Relaxed structures from a DFT study of these cases:
- a Si dangling bond (backed by two Ge and one Si) with added OH near the interface of HfO2/SiO2 on Si0.75Ge0.25(001) strained to Si
- a Si dangling bond (backed by two Ge and one Si) near the interface of HfO2/SiO2 on Si0.75Ge0.25(001) strained to Si

They can include metastable forms and reference structures, such as a clean host or a free molecule. Learned potentials proposed many of the starting structures, and made any amorphous part.

A periodic cell (Ge22H4Hf33O131Si100), relaxed in r2SCAN:
290
Lattice="10.8885 0 0 0 10.8885 0 1.0626 -0.3853 38.1647" pbc="T T T"
O 2.825 2.782 0.077
O 8.316 8.137 0.124
Si 4.038 3.873 0.218
Si 9.474 9.283 0.202
Si 1.565 1.778 0.32
Si 1.998 7.072 0.295
Si 4.06 9.413 0.282
Si 7.206 6.985 0.404
Si 7.542 1.865 0.465
Si 9.219 3.668 0.545
Ge 2.812 0.083 1.536
Si 0.241 8.152 1.505
Si 8.513 0.083 1.621
Si 5.686 2.789 1.592
Si 3.068 5.517 1.638
Ge 5.584 8.196 1.62
Ge 0.074 2.75 1.824
Ge 8.286 5.427 1.791
Si 4.297 1.392 2.928
Ge 1.57 4.224 3.015
Si 9.81 6.82 2.986
Si 1.521 9.536 2.971
Ge 7.022 9.633 2.956
Si 6.904 4.09 3.15
Si 4.338 6.817 3.107
Si 9.758 1.285 3.198
Si 5.611 0.053 4.367
Si 8.342 2.718 4.44
Ge 2.947 2.751 4.365
Si 0.204 5.521 4.444
Si 2.913 8.21 4.368
Ge 8.403 8.191 4.357
Si 0.261 -0.044 4.484
Si 5.647 5.485 4.522
Si 1.593 1.381 5.804
Si 6.969 1.375 5.761
Si 4.261 4.119 5.799
Si 9.733 4.107 5.784
Si 7.042 6.847 5.824
Si 1.568 6.867 5.762
Si 9.741 9.534 5.794
Si 4.286 9.561 5.767
Ge 8.353 0.018 7.148
Si 2.966 0.053 7.168
Si 0.21 2.743 7.162
Ge 5.612 2.728 7.155
Ge 2.904 5.494 7.17
Si 8.408 5.486 7.173
Si 5.655 8.207 7.168
Ge 11.069 8.156 7.181
Si 9.736 1.384 8.533
Ge 7 4.132 8.546
Ge 1.57 9.579 8.548
Si 4.291 1.38 8.593
Si 1.541 4.115 8.555
Si 4.316 6.832 8.551
Si 9.722 6.807 8.607
Si 7.006 9.545 8.568
Si 5.687 0.037 9.94
Si 11.035 0.012 9.916
Si 2.945 2.802 9.907
Si 8.358 8.192 9.95
Ge 8.358 2.712 9.957
Si 5.63 5.479 9.95
Si 11.092 5.455 9.957
Ge 2.96 8.186 9.962
Si 1.55 1.405 11.141
Si 9.7 4.122 11.296
Si 1.559 6.814 11.333
Si 6.982 6.838 11.296
Si 4.37 9.571 11.296
Si 6.999 1.352 11.402
Si 4.306 4.122 11.363
Si 9.693 9.552 11.359
Ge 2.954 0.114 12.516
Ge 11.053 2.666 12.556
Si 2.972 5.539 12.71
Ge 8.329 5.482 12.703
Si 11.091 8.186 12.688
Si 8.332 -0.017 12.805
Si 5.656 2.738 12.769
Ge 5.678 8.197 12.757
Ge 1.559 4.078 13.896
Si 1.641 9.601 13.883
Si 4.283 1.336 14.085
Si 9.764 1.323 14.075
Si 9.739 6.854 14.088
Si 6.98 4.107 14.169
Si 4.232 6.915 14.194
Ge 7.029 9.529 14.359
Si 2.635 2.504 15.241
Si 10.914 5.215 15.244
Si 0.539 0.178 15.309
Si 8.706 2.971 15.331
Si 3.252 8.771 15.361
Si 5.048 10.421 15.411
Si 5.833 5.76 15.456
Si 8.246 7.836 15.635
O 1.564 1.376 15.753
O 9.812 4.104 15.811
O 7.056 6.753 15.897
H 0.793 5.825 16.35
O 3.063 3.303 16.588
O 8.167 2.194 16.666
O 11.179 10.243 16.713
H 5.285 -0.034 16.819
O 2.463 8.644 16.83
O 5.108 5.406 16.876
O 8.892 8.074 17.132
Si 1.265 9.358 17.686
Si 2.587 3.377 18.131
O 6.464 3.544 18.056
Si 7.85 2.712 18.167
O 1.061 3.969 18.239
O 10.025 5.904 18.167
Si 5.306 4.65 18.281
Si 9.779 7.493 18.369
O 11.211 8.246 18.389
O 9.218 3.462 18.661
O 2.678 1.899 18.754
O 3.819 4.219 18.802
Si 10.495 4.483 18.814
O 1.955 10.261 18.84
O 7.444 1.492 19.123
O 5.943 5.575 19.45
Si 2.058 0.75 19.688
O 8.995 7.732 19.798
O 11.443 1.268 20.05
O 6.656 10.064 20.142
Si 7.521 0.539 20.413
O 10.722 4.727 20.385
O 9.117 0.247 20.603
O 2.918 0.559 21.038
Si 6.379 5.181 20.963
Si 10.38 1.023 21.217
O 7.823 4.522 21.235
Si 9.187 7.983 21.392
Hf 5.989 8.791 21.471
O 5.275 4.148 21.59
O 6.375 6.652 21.67
O 7.062 1.205 21.804
O 3.241 5.745 21.821
O 10.357 8.945 21.752
Hf 9.707 4.453 21.99
O 4.138 8.218 22.041
O 10.02 2.407 22.061
O 9.313 6.571 22.242
O 7.846 8.563 22.218
O 2.844 3.128 22.322
Si 3.879 4.353 22.347
O 1.539 7.685 22.311
O 11.036 0.27 22.497
Si 3.003 7.172 22.529
O 5.381 10.267 22.735
Hf 3.14 1.02 22.947
O 11.283 4.802 23.304
Hf 0.685 9.223 23.287
O 2.577 9.942 23.45
Hf 7.571 6.625 23.493
Hf 6.569 0.837 23.693
O 4.893 1.945 23.743
O 1.582 1.801 23.892
O 3.83 4.587 24.005
O 6.46 4.995 23.974
Hf 10.426 1.526 24.118
O 8.85 4.852 24.108
O 8.399 1.968 24.163
O 3.336 7.193 24.204
O 5.869 7.603 24.2
Hf 1.837 3.815 24.33
Hf 4.429 9.18 24.286
O 11.454 7.816 24.82
Hf 10.421 6.021 24.888
O 8.722 7.442 24.943
O 10.627 10.588 24.892
O 6.211 10.133 25.049
Hf 5.028 5.909 25.139
O 3.708 0.322 25.218
Hf 7.494 3.593 25.167
O 10.99 3.059 25.415
O 1.37 5.466 25.624
O 6.571 1.657 25.704
Hf 4.533 2.183 25.88
O 2.708 2.997 26.056
O 5.579 3.997 26.084
Hf 2.147 7.301 26.169
O 3.707 8.757 26.189
O 6.691 6.255 26.474
O 3.75 6.007 26.666
O 8.593 9.756 26.678
O 9.779 5.98 26.762
Hf 6.808 -0.261 26.915
Hf 8.288 7.572 26.937
Hf 10.512 10.403 26.948
O 1.446 0.758 27.004
O 1.272 9.103 27.027
O 7.988 3.741 27.06
Hf 3.01 10.457 27.063
O 9.915 1.436 27.189
Hf 0.929 2.698 27.311
O 4.683 0.871 27.511
O 6.487 8.796 27.711
Hf 6.499 4.898 28.041
O 1.934 6.885 28.23
O 9.964 7.931 28.173
O 7.258 1.116 28.347
O 10.382 3.897 28.351
Hf 8.868 2.48 28.533
O 2.231 3.772 28.476
O 4.893 3.646 28.6
Hf 3.368 5.453 28.651
O 8.01 6.16 28.696
Hf 9.943 5.838 28.901
O 5.216 6.365 29.001
O 2.757 9.705 29.026
O 10.609 10.319 29.031
Hf 0.822 8.496 29.135
Hf 5.589 1.866 29.355
O 0.915 1.844 29.502
Hf 5.763 8.302 29.542
O 7.285 3.451 29.554
O 5.407 10.458 29.813
O 3.721 1.484 30.052
O 11.055 6.919 30.269
O 9.268 1.868 30.43
Hf 2.347 2.945 30.353
O 2.905 5.086 30.54
O 7.376 8.18 30.527
Hf 10.889 0.471 30.744
Hf 3.608 10.34 30.673
O 9.515 4.664 30.858
O 4.392 8.438 31.033
O 0.897 9.342 31.045
O 5.83 2.5 31.387
Hf 7.911 3.224 31.548
O 1.932 0.836 31.767
O 1.028 3.672 31.784
Si 10.549 4.49 32.076
Si 7.695 8.38 32.097
O 3.471 3.348 32.237
O 7.061 4.913 32.226
Hf 11.147 7.845 32.293
O 9.86 0.073 32.431
O 2.372 7.181 32.403
O 9.155 7.82 32.371
O 7.442 9.925 32.473
Hf 2.483 5.154 32.613
Si 4.814 2.579 32.666
O 7.775 1.679 32.773
O 11.208 5.786 32.769
O 3.209 9.808 32.835
O 6.479 7.566 32.908
O 4.259 1.087 33.027
Si 8.386 0.225 33.074
Si 2.746 0.442 33.146
O 4.704 5.915 33.099
Hf 4.034 7.92 33.102
O 9.702 3.571 33.156
Si 6.353 5.914 33.241
O 5.425 3.301 33.995
O 11.2 8.683 34.093
O 1.957 0.705 34.491
O 2.412 5.175 34.577
O 8.247 0.054 34.7
O 7.159 5.819 34.66
Si 9.968 3.402 34.814
O 11.493 2.81 35.035
O 3.377 7.596 34.96
O 9.638 4.902 35.346
O 8.769 2.508 35.391
O 9.24 7.453 35.393
O 3.465 2.529 35.465
Si 5.091 2.784 35.524
Si 10.744 8.113 35.522
Si 1.931 1.943 35.556
Si 8.477 6.038 35.592
Si 2.42 6.427 35.597
Si 7.792 1.237 35.702
O 6.178 1.557 35.665
O 11.784 6.926 35.899
O 5.424 3.785 36.772
O 10.812 9.193 36.764
O 1.811 1.301 37.041
H 10.832 4.727 37.027
O 2.85 5.871 37.064
O 7.918 5.929 37.115
O 8.14 0.794 37.206
H 5.778 9.598 37.24
O 11.083 3.871 37.389
O 4.011 7.927 37.972

A periodic cell (Ge22H4Hf33O131Si100), relaxed in r2SCAN:
290
Lattice="10.8885 0 0 0 10.8885 0 1.0626 -0.3853 38.1647" pbc="T T T"
O 2.822 2.78 0.075
O 8.32 8.127 0.126
Si 4.035 3.87 0.215
Si 9.472 9.278 0.201
Si 1.562 1.774 0.308
Si 1.988 7.067 0.296
Si 4.053 9.402 0.272
Si 7.207 6.974 0.391
Si 7.513 1.835 0.485
Si 9.157 3.63 0.55
Ge 2.804 0.074 1.526
Si 0.236 8.149 1.508
Si 8.507 0.066 1.63
Si 5.668 2.782 1.601
Si 3.063 5.513 1.637
Ge 5.582 8.186 1.607
Ge 0.067 2.758 1.798
Ge 8.278 5.42 1.791
Si 4.283 1.381 2.929
Ge 1.562 4.218 3.01
Si 9.804 6.812 2.985
Si 1.516 9.534 2.97
Ge 7.013 9.619 2.957
Si 4.334 6.814 3.102
Si 9.757 1.29 3.187
Si 6.894 4.085 3.152
Si 5.604 0.045 4.364
Ge 2.935 2.743 4.364
Si 8.337 2.714 4.437
Si 0.199 5.514 4.442
Si 2.909 8.207 4.365
Ge 8.395 8.181 4.358
Si 0.253 -0.043 4.478
Si 5.638 5.481 4.521
Si 1.584 1.376 5.805
Si 6.964 1.368 5.756
Si 4.252 4.113 5.796
Si 9.727 4.102 5.783
Si 7.035 6.84 5.825
Si 1.563 6.863 5.758
Si 9.735 9.531 5.788
Si 4.279 9.555 5.767
Ge 8.346 0.012 7.145
Si 2.96 0.048 7.167
Si 0.202 2.738 7.162
Ge 5.606 2.723 7.15
Ge 2.897 5.489 7.169
Si 8.402 5.48 7.173
Si 5.649 8.202 7.167
Ge 11.063 8.153 7.176
Si 9.729 1.379 8.532
Ge 6.993 4.126 8.544
Si 4.31 6.826 8.55
Ge 1.564 9.574 8.546
Si 4.285 1.376 8.59
Si 1.534 4.111 8.554
Si 9.717 6.804 8.604
Si 7 9.54 8.567
Si 5.682 0.033 9.938
Si 11.029 0.007 9.915
Si 2.94 2.798 9.905
Si 5.625 5.473 9.948
Si 8.353 8.188 9.948
Ge 8.351 2.707 9.955
Si 11.087 5.451 9.956
Ge 2.955 8.181 9.96
Si 1.544 1.401 11.138
Si 9.694 4.117 11.293
Si 1.554 6.81 11.332
Si 6.978 6.832 11.294
Si 4.365 9.566 11.294
Si 6.993 1.347 11.401
Si 4.301 4.117 11.362
Si 9.688 9.547 11.357
Ge 2.949 0.11 12.514
Ge 11.048 2.662 12.554
Si 2.967 5.535 12.709
Ge 8.324 5.477 12.702
Si 11.087 8.182 12.687
Si 8.327 -0.022 12.804
Si 5.652 2.733 12.768
Ge 5.673 8.193 12.755
Ge 1.555 4.074 13.894
Si 1.637 9.597 13.882
Si 4.278 1.331 14.084
Si 9.759 1.319 14.073
Si 9.735 6.85 14.086
Si 6.975 4.102 14.169
Si 4.228 6.911 14.192
Ge 7.025 9.524 14.357
Si 2.631 2.501 15.24
Si 10.909 5.212 15.242
Si 0.536 0.174 15.308
Si 8.701 2.967 15.33
Si 3.248 8.768 15.36
Si 5.044 10.417 15.409
Si 5.829 5.756 15.456
Si 8.243 7.832 15.634
O 1.559 1.374 15.75
O 9.807 4.1 15.808
O 7.052 6.749 15.894
H 0.789 5.822 16.348
O 3.061 3.3 16.586
O 8.165 2.189 16.666
O 11.176 10.241 16.712
H 5.281 -0.038 16.817
O 2.46 8.642 16.828
O 5.105 5.405 16.876
O 8.89 8.07 17.13
Si 1.263 9.357 17.686
Si 2.586 3.374 18.13
O 6.464 3.543 18.052
Si 7.849 2.709 18.166
O 1.06 3.966 18.237
O 10.024 5.901 18.166
Si 5.305 4.648 18.281
Si 9.777 7.49 18.369
O 11.209 8.243 18.387
O 9.217 3.459 18.658
O 2.678 1.895 18.751
O 3.818 4.216 18.801
Si 10.494 4.48 18.813
O 1.952 10.258 18.839
O 7.441 1.492 19.124
O 5.942 5.572 19.45
Si 2.057 0.748 19.688
O 8.993 7.73 19.797
O 11.444 1.268 20.05
O 6.656 10.063 20.142
Si 7.522 0.538 20.413
O 10.722 4.725 20.384
O 9.117 0.247 20.6
O 2.919 0.558 21.037
Si 6.381 5.18 20.963
Si 10.38 1.022 21.217
O 7.825 4.52 21.232
Si 9.188 7.982 21.391
Hf 5.991 8.79 21.473
O 5.277 4.147 21.59
O 6.378 6.651 21.669
O 10.36 8.943 21.747
O 7.064 1.204 21.805
O 3.243 5.744 21.82
Hf 9.708 4.452 21.991
O 4.14 8.217 22.039
O 10.021 2.406 22.061
O 9.314 6.569 22.241
O 7.849 8.563 22.218
O 2.846 3.127 22.322
Si 3.882 4.352 22.347
O 1.541 7.683 22.31
O 11.035 0.268 22.496
Si 3.005 7.171 22.528
O 5.382 10.266 22.736
Hf 3.142 1.019 22.947
O 11.286 4.801 23.304
Hf 0.686 9.221 23.285
O 2.577 9.941 23.449
Hf 7.573 6.625 23.494
Hf 6.571 0.836 23.694
O 4.896 1.945 23.743
O 1.583 1.799 23.891
O 3.832 4.587 24.005
O 6.462 4.994 23.973
Hf 10.427 1.525 24.118
O 8.852 4.851 24.108
O 8.401 1.967 24.164
O 3.339 7.193 24.204
O 5.871 7.603 24.199
Hf 1.839 3.814 24.33
Hf 4.43 9.18 24.286
O 11.456 7.814 24.819
Hf 10.423 6.019 24.89
O 8.725 7.441 24.943
O 10.628 10.586 24.892
O 6.213 10.133 25.05
Hf 5.031 5.908 25.14
O 3.709 0.321 25.215
Hf 7.495 3.592 25.168
O 10.993 3.058 25.414
O 1.373 5.465 25.624
O 6.574 1.656 25.704
Hf 4.535 2.182 25.88
O 2.71 2.995 26.055
O 5.581 3.996 26.084
Hf 2.149 7.301 26.168
O 3.708 8.756 26.188
O 6.695 6.253 26.473
O 3.753 6.007 26.666
O 8.594 9.756 26.679
O 9.781 5.978 26.763
Hf 6.808 -0.262 26.916
Hf 8.29 7.572 26.938
Hf 10.513 10.403 26.947
O 1.448 0.758 27
O 1.273 9.102 27.026
O 7.991 3.74 27.06
Hf 3.011 10.457 27.062
O 9.918 1.437 27.189
Hf 0.932 2.698 27.312
O 4.686 0.869 27.509
O 6.489 8.792 27.709
Hf 6.503 4.897 28.043
O 1.938 6.887 28.23
O 9.965 7.93 28.173
O 7.262 1.116 28.347
O 10.386 3.896 28.352
Hf 8.872 2.479 28.536
O 2.235 3.774 28.474
O 4.898 3.644 28.6
Hf 3.371 5.455 28.651
O 8.012 6.161 28.699
Hf 9.944 5.836 28.903
O 5.221 6.363 29.001
O 2.755 9.707 29.025
O 10.612 10.318 29.03
Hf 0.822 8.495 29.134
Hf 5.596 1.868 29.356
O 0.922 1.843 29.499
Hf 5.769 8.301 29.542
O 7.292 3.452 29.557
O 5.412 10.453 29.808
O 3.729 1.483 30.051
Hf 2.354 2.944 30.35
O 11.055 6.918 30.267
O 9.273 1.864 30.43
O 2.911 5.087 30.54
O 7.386 8.196 30.523
Hf 10.893 0.47 30.744
Hf 3.613 10.338 30.668
O 9.52 4.657 30.862
O 4.391 8.433 31.028
O 0.895 9.337 31.046
O 5.837 2.502 31.386
Hf 7.921 3.223 31.556
O 1.94 0.832 31.763
O 1.037 3.668 31.777
Si 10.554 4.476 32.081
Si 7.696 8.38 32.098
O 3.476 3.347 32.236
O 7.067 4.91 32.238
Hf 11.144 7.838 32.291
O 9.864 0.069 32.427
O 2.37 7.182 32.404
O 9.151 7.808 32.375
O 7.447 9.922 32.49
Hf 2.484 5.152 32.611
Si 4.82 2.58 32.664
O 7.775 1.674 32.775
O 11.215 5.778 32.762
O 3.218 9.807 32.83
O 6.468 7.566 32.89
O 4.267 1.088 33.027
Si 8.395 0.225 33.078
Si 2.755 0.441 33.14
O 4.697 5.913 33.092
Hf 4.032 7.918 33.099
O 9.72 3.542 33.154
Si 6.345 5.917 33.239
O 5.433 3.305 33.992
O 11.195 8.683 34.09
O 1.966 0.697 34.487
O 2.409 5.177 34.578
O 8.27 0.065 34.706
O 7.127 5.851 34.67
Si 9.987 3.424 34.834
O 11.526 2.826 35.004
O 3.372 7.596 34.964
O 9.621 4.949 35.246
O 8.788 2.521 35.406
O 9.219 7.484 35.4
Si 1.942 1.944 35.538
O 3.479 2.524 35.46
Si 5.103 2.787 35.519
Si 10.732 8.121 35.519
Si 8.47 6.055 35.572
Si 2.406 6.431 35.593
Si 7.811 1.25 35.704
O 6.196 1.566 35.663
O 11.769 6.927 35.895
O 5.425 3.786 36.773
O 10.812 9.196 36.767
O 1.81 1.311 37.029
O 2.808 5.862 37.07
O 7.933 5.916 37.104
O 8.139 0.79 37.209
H 11.018 4.708 37.169
H 5.766 9.589 37.228
O 10.796 3.775 37.254
O 4.005 7.912 37.962

A periodic cell (Ge22H4Hf33O131Si100), relaxed in HSE06:
290
Lattice="10.8885 0 0 0 10.8885 0 1.0626 -0.3853 38.1647" pbc="T T T"
O 2.823 2.772 0.1
Si 4.032 3.861 0.228
O 8.321 8.125 0.152
Si 9.472 9.273 0.213
Si 1.566 1.764 0.319
Si 1.986 7.072 0.302
Si 4.05 9.401 0.281
Si 7.206 6.976 0.399
Si 7.499 1.823 0.506
Si 9.134 3.61 0.571
Ge 2.803 0.069 1.541
Si 0.235 8.147 1.519
Si 8.504 0.058 1.639
Si 5.661 2.778 1.619
Si 3.059 5.512 1.637
Ge 5.576 8.183 1.616
Ge 0.062 2.751 1.801
Ge 8.271 5.415 1.802
Si 4.28 1.377 2.941
Ge 1.556 4.218 3.009
Si 9.803 6.807 2.99
Si 1.511 9.53 2.98
Ge 7.007 9.616 2.965
Si 4.329 6.808 3.107
Si 9.751 1.285 3.192
Si 6.886 4.082 3.163
Si 5.6 0.042 4.37
Ge 2.928 2.742 4.365
Si 8.334 2.711 4.438
Si 0.194 5.51 4.444
Si 2.906 8.203 4.367
Ge 8.391 8.176 4.359
Si 0.249 -0.046 4.483
Si 5.632 5.479 4.528
Si 1.579 1.374 5.807
Si 6.96 1.366 5.755
Si 4.245 4.111 5.796
Si 9.723 4.099 5.782
Si 7.031 6.837 5.827
Si 1.559 6.86 5.755
Si 9.73 9.527 5.787
Si 4.276 9.552 5.768
Ge 8.343 0.01 7.142
Ge 5.601 2.72 7.147
Si 2.957 0.047 7.163
Si 11.086 2.736 7.16
Ge 2.892 5.488 7.166
Si 8.4 5.477 7.17
Ge 11.059 8.15 7.172
Si 5.646 8.2 7.165
Si 9.726 1.377 8.526
Si 1.529 4.108 8.549
Ge 6.989 4.124 8.539
Si 4.307 6.825 8.544
Ge 1.56 9.573 8.54
Si 4.281 1.373 8.587
Si 9.713 6.8 8.599
Si 6.996 9.538 8.562
Si 5.679 0.031 9.93
Si 11.024 0.006 9.905
Ge 8.348 2.704 9.949
Si 2.936 2.797 9.896
Si 11.084 5.449 9.948
Si 5.62 5.472 9.939
Si 8.349 8.186 9.938
Ge 2.953 8.18 9.953
Si 1.54 1.399 11.123
Si 9.692 4.118 11.283
Si 1.55 6.809 11.322
Si 6.972 6.833 11.278
Si 9.684 9.546 11.345
Si 4.364 9.565 11.285
Si 6.988 1.344 11.393
Si 4.297 4.117 11.35
Ge 2.947 0.112 12.499
Ge 11.044 2.658 12.539
Si 2.969 5.54 12.695
Ge 8.32 5.48 12.684
Ge 5.673 8.191 12.743
Si 11.083 8.182 12.671
Si 8.325 -0.025 12.79
Si 5.646 2.734 12.753
Ge 1.554 4.076 13.873
Si 1.634 9.595 13.862
Si 4.275 1.333 14.068
Si 9.754 1.316 14.058
Si 6.97 4.104 14.147
Si 9.729 6.852 14.067
Si 4.229 6.911 14.181
Ge 7.026 9.521 14.342
Si 2.627 2.502 15.222
Si 10.899 5.209 15.215
Si 0.536 0.175 15.284
Si 8.692 2.966 15.307
Si 3.248 8.771 15.337
Si 5.834 5.756 15.442
Si 5.043 10.416 15.383
Si 8.244 7.831 15.623
O 1.554 1.376 15.715
O 9.795 4.101 15.768
O 7.054 6.75 15.873
H 0.768 5.813 16.329
O 8.155 2.2 16.646
O 3.046 3.296 16.571
O 11.186 10.247 16.691
H 5.279 -0.045 16.791
O 2.469 8.655 16.808
O 5.122 5.396 16.863
O 8.892 8.067 17.117
Si 1.272 9.367 17.664
Si 7.853 2.712 18.149
Si 2.579 3.38 18.115
O 6.461 3.534 18.055
O 1.06 3.982 18.229
O 10.037 5.915 18.164
Si 5.308 4.642 18.27
Si 9.787 7.501 18.356
O 11.216 8.255 18.36
O 9.216 3.475 18.625
O 2.66 1.907 18.743
O 3.817 4.216 18.776
Si 10.494 4.489 18.803
O 1.957 10.268 18.819
O 7.466 1.492 19.11
O 5.939 5.563 19.444
Si 2.051 0.753 19.674
O 9.016 7.748 19.787
O 11.435 1.253 20.044
O 6.653 10.072 20.128
Si 7.521 0.543 20.403
O 10.705 4.712 20.375
O 9.112 0.247 20.609
O 2.913 0.573 21.021
Si 6.371 5.183 20.96
Si 10.377 1.02 21.215
O 7.81 4.526 21.242
Si 9.188 7.981 21.385
Hf 5.987 8.792 21.453
O 5.264 4.161 21.591
O 6.366 6.654 21.66
O 7.054 1.207 21.79
O 3.235 5.759 21.829
O 10.348 8.938 21.778
Hf 9.699 4.454 21.987
O 4.145 8.225 22.039
O 10.022 2.404 22.056
O 9.304 6.566 22.225
O 7.84 8.552 22.197
O 2.842 3.145 22.329
O 1.549 7.705 22.311
Si 3.874 4.369 22.353
O 11.033 0.272 22.494
Si 3.008 7.188 22.532
O 5.406 10.253 22.735
Hf 3.126 1.032 22.932
O 11.266 4.799 23.308
Hf 0.691 9.232 23.292
O 2.588 9.957 23.442
Hf 7.566 6.629 23.485
Hf 6.57 0.843 23.681
O 4.881 1.93 23.732
O 1.576 1.816 23.877
O 3.829 4.599 24.007
O 6.459 5.003 23.983
Hf 10.427 1.538 24.11
O 8.844 4.86 24.103
O 8.396 1.979 24.16
O 3.34 7.209 24.204
O 5.87 7.602 24.206
Hf 1.834 3.825 24.334
Hf 4.436 9.19 24.287
O 11.454 7.823 24.821
Hf 10.415 6.027 24.888
O 8.719 7.434 24.939
O 10.632 10.607 24.894
Hf 5.032 5.911 25.15
O 6.212 10.15 25.051
O 3.704 0.324 25.228
Hf 7.489 3.602 25.175
O 10.996 3.058 25.417
O 1.366 5.478 25.613
O 6.565 1.671 25.684
Hf 4.528 2.18 25.867
O 2.705 3 26.048
O 5.575 4 26.089
Hf 2.147 7.309 26.171
O 3.7 8.767 26.185
O 6.692 6.257 26.484
O 3.745 6.019 26.668
O 8.601 9.761 26.679
O 9.777 5.988 26.762
Hf 6.817 -0.253 26.914
Hf 8.294 7.573 26.939
Hf 10.52 10.421 26.95
O 1.451 0.764 27.012
O 1.273 9.112 27.032
O 7.979 3.744 27.069
Hf 3.011 10.462 27.072
O 9.924 1.449 27.203
Hf 0.931 2.702 27.317
O 4.688 0.887 27.506
O 6.5 8.809 27.715
Hf 6.506 4.908 28.055
O 1.936 6.892 28.229
O 9.967 7.924 28.177
O 7.257 1.132 28.339
O 10.382 3.904 28.355
Hf 8.869 2.49 28.543
O 2.237 3.775 28.477
O 4.904 3.667 28.623
Hf 3.371 5.46 28.654
O 8.015 6.17 28.701
Hf 9.946 5.846 28.905
O 5.215 6.381 29.002
O 2.758 9.711 29.034
O 10.616 10.319 29.028
Hf 0.821 8.5 29.135
Hf 5.596 1.878 29.359
O 0.921 1.852 29.515
Hf 5.775 8.317 29.547
O 7.294 3.456 29.57
O 5.408 10.462 29.8
O 3.733 1.492 30.057
O 11.054 6.924 30.269
O 9.265 1.859 30.43
Hf 2.356 2.953 30.355
O 2.9 5.088 30.538
O 7.388 8.219 30.533
Hf 10.89 0.471 30.744
Hf 3.617 10.35 30.674
O 9.532 4.643 30.888
O 4.405 8.454 31.038
O 0.881 9.339 31.046
O 5.847 2.496 31.398
Hf 7.929 3.224 31.569
O 1.945 0.826 31.765
O 1.053 3.671 31.796
Si 10.568 4.469 32.104
Si 7.706 8.391 32.104
O 3.493 3.362 32.229
O 7.074 4.908 32.259
Hf 11.147 7.838 32.296
O 9.869 0.078 32.431
O 2.382 7.19 32.41
O 9.157 7.816 32.372
O 7.46 9.927 32.51
Hf 2.496 5.161 32.614
Si 4.824 2.584 32.667
O 7.79 1.679 32.787
O 11.23 5.781 32.761
O 3.228 9.816 32.834
O 6.483 7.572 32.892
O 4.26 1.097 33.026
Si 8.407 0.232 33.09
Si 2.756 0.444 33.143
O 4.714 5.929 33.099
Hf 4.044 7.927 33.105
O 9.748 3.541 33.186
Si 6.359 5.927 33.248
O 5.427 3.299 34.002
O 11.187 8.686 34.095
O 1.967 0.702 34.487
O 2.424 5.197 34.58
O 8.284 0.071 34.717
O 7.136 5.869 34.679
Si 10.003 3.428 34.869
O 11.544 2.832 35.037
O 3.391 7.608 34.97
O 9.617 4.952 35.258
O 8.805 2.516 35.422
O 9.231 7.484 35.416
O 3.488 2.508 35.475
Si 5.109 2.776 35.528
Si 10.739 8.125 35.527
Si 1.953 1.933 35.552
Si 8.475 6.061 35.585
Si 2.422 6.448 35.593
Si 7.822 1.252 35.714
O 6.209 1.567 35.663
O 11.789 6.945 35.893
O 5.425 3.766 36.788
O 10.813 9.191 36.783
O 1.828 1.292 37.036
O 2.807 5.875 37.074
O 7.929 5.929 37.111
O 8.133 0.798 37.223
H 11.076 4.636 37.2
H 5.762 9.589 37.239
O 10.724 3.744 37.255
O 3.998 7.918 37.976
